Relaxed point defects in Al2SSe (R3m)

Each is one defect in a periodic cell, named by the atoms that it adds and removes. Nearby atoms may have rearranged, and its site needn't be the most stable one. Unless it was free, the lattice is the bulk crystal's, which may come from another functional.

S in place of one Al atom (Al23S13Se12, charge +1), loosely relaxed in r2SCAN+rVV10:
48
Lattice="10.9647 0 0 1.8274 7.3855 8.0784 5.4823 -5.2754 8.0784" pbc="T T T"
Al 3.727 0.034 0.058
S 10.08 0.51 1.975
Al 7.13 0.032 2.546
Al 3.621 -0.052 2.651
Se 10.958 1.981 3.446
Se 9.224 -0.978 3.453
Se 12.727 -1.029 3.672
Se 3.679 2.097 3.8
Se 7.315 2.115 3.763
Se 5.48 -1.086 3.851
S 9.181 -3.179 7.002
S 12.809 -3.165 7.041
S 3.657 0.026 7.001
S 7.338 0.01 7.016
S 12.826 3.14 7.001
S 9.142 3.156 7.032
S 7.282 6.32 7.014
S 5.495 -3.13 7.147
S 10.971 0.003 7.072
S 5.5 3.161 7.079
S 3.661 6.321 7.213
S 10.94 6.308 7.155
Al 7.418 -2.078 7.997
Al 14.564 -2.03 8.049
Al 5.49 1.034 8.041
Al 10.998 4.115 8.012
Al 12.695 -5.252 8.059
Al 10.978 -2.114 8.054
Al 9.144 1.059 8.064
Al 12.811 1.054 8.056
Al 3.662 4.127 8.145
Al 7.325 4.233 8.062
Al 7.489 -2.117 10.542
Al 14.514 -1.987 10.612
Al 5.491 1.035 10.63
Al 11.066 4.073 10.558
Al 10.955 -2.112 10.652
Al 9.136 1.055 10.658
Al 12.816 1.071 10.663
Al 7.326 4.24 10.653
Al 14.65 4.254 10.724
Se 7.298 -0.076 11.831
Se 10.97 0.009 11.825
Se 5.541 3.125 11.834
Se 9.192 3.213 11.829
Se 14.64 0.03 11.893
Se 12.821 3.156 11.895
Al 7.301 2.117 15.934

S in place of one Al atom (Al23S13Se12, charge -1), loosely relaxed in r2SCAN+rVV10:
48
Lattice="10.9647 0 0 1.8274 7.3855 8.0784 5.4823 -5.2754 8.0784" pbc="T T T"
Al 3.591 0.004 0.12
S 10.966 -0.901 1.692
Al 7.351 0.109 2.386
Al 3.64 -0.064 2.742
Se 9.401 -0.891 3.312
Se 5.704 -1.031 3.709
Se 7.319 2.127 3.705
Se 10.947 2.073 3.736
Se 3.691 2.131 3.781
Se 13.109 -1.137 4.163
S 12.742 -3.109 7.022
S 9.066 3.146 6.978
S 5.42 -3.168 7.134
S 9.099 -3.175 7.127
S 3.663 0.036 7.086
S 7.3 -0.032 7.091
S 10.935 0.028 7.057
S 5.459 3.17 7.107
S 12.809 3.223 7.12
S 3.634 6.344 7.061
S 7.194 6.334 7.074
Al 10.882 4.221 7.984
Al 10.933 -2.077 8.072
Al 14.546 -2.065 8.11
Al 5.489 1.058 8.103
Al 9.113 1.083 8.061
Al 12.778 1.079 8.051
Al 7.3 4.207 8.074
Al 7.294 -2.119 8.167
Al 3.666 4.266 8.186
Al 10.931 4.207 10.539
Al 10.956 -2.087 10.647
Al 12.81 1.099 10.618
Al 7.251 -2.175 10.738
Al 14.703 -2.1 10.691
Al 5.524 1.052 10.673
Al 9.154 1.086 10.653
Al 7.362 4.218 10.661
Al 14.699 4.436 10.764
Se 12.794 3.242 11.736
Se 7.36 -0.002 11.836
Se 10.995 0.034 11.814
Se 14.611 0.048 11.816
Se 5.55 3.149 11.829
Se 9.19 3.189 11.865
S 16.26 1.015 14.917
Al 18.094 2.024 15.786
Al 14.527 2.15 16.006

S in place of one Al atom (Al23S13Se12, charge -3), relaxed in r2SCAN+rVV10:
48
Lattice="10.9647 0 0 1.8274 7.3855 8.0784 5.4823 -5.2754 8.0784" pbc="T T T"
S 1.099 0.609 1.023
Al 7.275 0.023 2.426
Al 3.576 -0.109 2.472
Al 11.209 0.143 2.943
Se 9.195 -1.006 3.566
Se 3.599 2.076 3.601
Se 5.531 -1.011 3.725
Se 7.296 2.115 3.673
Se 12.91 -1.166 3.987
Se 10.908 2.267 3.98
S 5.343 -2.841 6.678
S 3.889 6.046 6.659
S 7.321 -0.071 7.05
S 12.758 3.159 7.048
S 7.28 6.308 7.008
S 12.72 -3.186 7.058
S 3.575 0.046 7.124
S 10.902 -0.02 7.077
S 5.495 3.052 7.142
S 9.097 3.12 7.064
S 10.933 6.321 7.058
S 9.026 -3.248 7.175
Al 14.651 -2.165 7.938
Al 3.659 4.294 7.946
Al 10.885 -2.174 8.028
Al 5.53 0.935 8.049
Al 12.722 1.093 8.044
Al 7.297 4.245 8.017
Al 10.92 4.299 7.96
Al 5.237 7.19 8.012
Al 7.017 -2.362 8.07
Al 9.049 1.022 8.056
Al 10.969 4.206 10.528
Al 14.65 -2.151 10.557
Al 7.178 -2.087 10.603
Al 10.937 -2.124 10.572
Al 5.526 0.997 10.605
Al 9.095 1.061 10.641
Al 12.763 1.073 10.592
Al 7.328 4.283 10.6
Al 14.615 4.292 10.558
Se 14.596 -0.009 11.734
Se 5.476 3.16 11.707
Se 10.961 -0.017 11.764
Se 9.157 3.199 11.796
Se 12.792 3.186 11.766
Se 7.311 0.026 11.894
Al 14.622 2.012 16.021

S in place of one Al atom (Al23S13Se12, charge -2, atomic moments summing to 0.4 μB), loosely relaxed in r2SCAN+rVV10:
48
Lattice="10.9647 0 0 1.8274 7.3855 8.0784 5.4823 -5.2754 8.0784" pbc="T T T"
Al 3.605 0.015 0.043
Al 7.372 0.03 0.054
Al 7.48 -0.025 2.648
Al 3.484 -0.036 2.673
Se 10.969 1.897 3.463
Se 5.494 -0.985 3.634
Se 7.317 2.15 3.737
Se 3.661 2.155 3.726
Se 9.075 -1.066 3.983
Se 12.953 -1.002 4.189
S 9.108 3.194 7.015
S 12.8 -3.154 7.075
S 9.152 -3.149 7.091
S 3.687 0.028 7.055
S 7.289 0.039 7.055
S 10.953 0.033 7.07
S 12.764 3.2 7.13
S 5.489 -3.221 7.184
S 5.408 3.236 7.205
S 7.323 6.382 7.182
Al 9.116 1.115 8.045
Al 12.807 1.057 8.045
Al 7.349 -2.063 8.103
Al 10.979 -2.086 8.061
Al 14.589 -2.073 8.106
Al 5.474 1.081 8.102
Al 7.327 4.225 8.102
Al 10.925 4.321 8.117
Al 3.507 4.474 8.051
S 13 5.881 9.405
Al 10.976 -2.113 10.626
Al 9.113 1.1 10.631
Al 12.83 1.07 10.602
Al 7.24 -2.13 10.665
Al 14.691 -2.131 10.671
Al 5.469 1.065 10.663
Al 7.342 4.241 10.662
Al 10.898 4.429 10.686
Al 14.56 4.566 10.868
Se 5.456 3.204 11.749
Se 12.762 3.209 11.711
Se 7.306 0.014 11.819
Se 10.981 0.03 11.756
Se 14.61 0.015 11.838
Se 9.121 3.161 11.858
S 9.323 1.094 14.802
S 16.343 1.064 14.943
Al 7.371 1.911 15.697

One interstitial Al atom (Al49S24Se24, charge +2, atomic moments summing to 0.5 μB), relaxed in r2SCAN+rVV10:
97
Lattice="-3.6549 10.5507 8.0784 10.9647 2.1101 -8.0784 -5.4823 11.6058 -8.0784" pbc="T T T"
Al 5.478 13.728 -13.603
Se 3.656 12.667 -12.407
S 5.5 7.378 -9.157
S -0.001 10.551 -9.14
S 3.668 10.555 -9.144
S 7.33 10.557 -9.119
S -1.823 13.711 -9.122
S 1.829 13.732 -9.15
S 5.479 13.718 -9.128
S -0.019 16.888 -9.125
S 3.642 16.892 -9.118
S 1.811 20.057 -9.121
Al 3.67 8.431 -8.189
Al 1.832 11.621 -8.183
Al 9.146 5.268 -8.126
Al 7.313 8.436 -8.125
Al -1.824 11.605 -8.131
Al 5.486 11.614 -8.14
Al 0.002 14.767 -8.125
Al 3.65 14.779 -8.127
Al -1.839 17.888 -8.089
Al 1.814 17.942 -8.116
Al 1.821 5.173 -5.551
Al -0.06 8.411 -5.612
Al 3.716 8.406 -5.621
Al 1.826 11.673 -5.614
Al 5.562 11.664 -5.552
Al 7.302 2.098 -5.503
Al 5.486 5.275 -5.54
Al 9.143 5.271 -5.542
Al -3.659 8.442 -5.539
Al 7.313 8.437 -5.54
Al -1.909 11.652 -5.541
Al -3.667 14.768 -5.524
Al -0.006 14.773 -5.538
Al 3.657 14.777 -5.539
Al -1.842 17.941 -5.499
Al 1.834 17.933 -5.534
Al -0.01 21.104 -5.499
Se 7.31 4.222 -4.355
Se 1.829 7.404 -4.421
Se 0.019 10.542 -4.403
Se 3.64 10.54 -4.42
Se -0.002 16.88 -4.351
Se 3.661 4.226 -4.33
Se -1.826 7.386 -4.341
Se 5.479 7.388 -4.34
Se -3.664 10.545 -4.329
Se 7.309 10.546 -4.338
Se -5.491 13.721 -4.329
Se -1.829 13.724 -4.328
Se 1.825 13.714 -4.343
Se 5.477 13.727 -4.322
Se -3.664 16.874 -4.324
Se 3.659 16.877 -4.341
Se 1.831 20.046 -4.346
Se -1.778 20.016 -4.244
Al 1.841 9.488 -2.698
S 0.005 2.106 -1.051
S -5.497 17.926 -1.072
S -1.827 17.924 -1.064
S -1.812 5.283 -1.045
S 1.829 5.265 -1.043
S 0.091 8.493 -0.964
S 3.562 8.493 -0.963
S 1.823 11.498 -0.963
S -1.837 11.613 -1.043
S 5.49 11.61 -1.045
S -3.654 14.772 -1.049
S 0.007 14.754 -1.045
S 3.653 14.752 -1.046
S -7.304 21.102 -1.043
Al -1.829 15.819 -0.061
Al -3.669 18.979 -0.103
Al 1.83 3.142 -0.034
Al 0.014 6.285 -0.014
Al -1.856 9.531 -0.012
Al 5.516 9.53 -0.011
Al -3.676 12.673 -0.036
Al -0.047 12.674 -0.01
Al 3.699 12.67 -0.016
Al -5.487 15.826 -0.048
Al 1.832 15.829 -0.047
Al -7.306 18.993 -0.047
Al 1.827 9.494 0.291
Al -5.488 15.82 2.539
Al 0.004 6.342 2.578
Al -1.81 9.495 2.581
Al -3.656 12.661 2.555
Al 0.005 12.653 2.583
Al 1.828 9.493 2.825
Se -1.831 5.272 3.726
Se -0.048 8.413 3.841
Se -1.831 11.606 3.753
Se 1.825 11.66 3.836
Se -3.667 14.771 3.754
Al -3.635 10.559 8.044
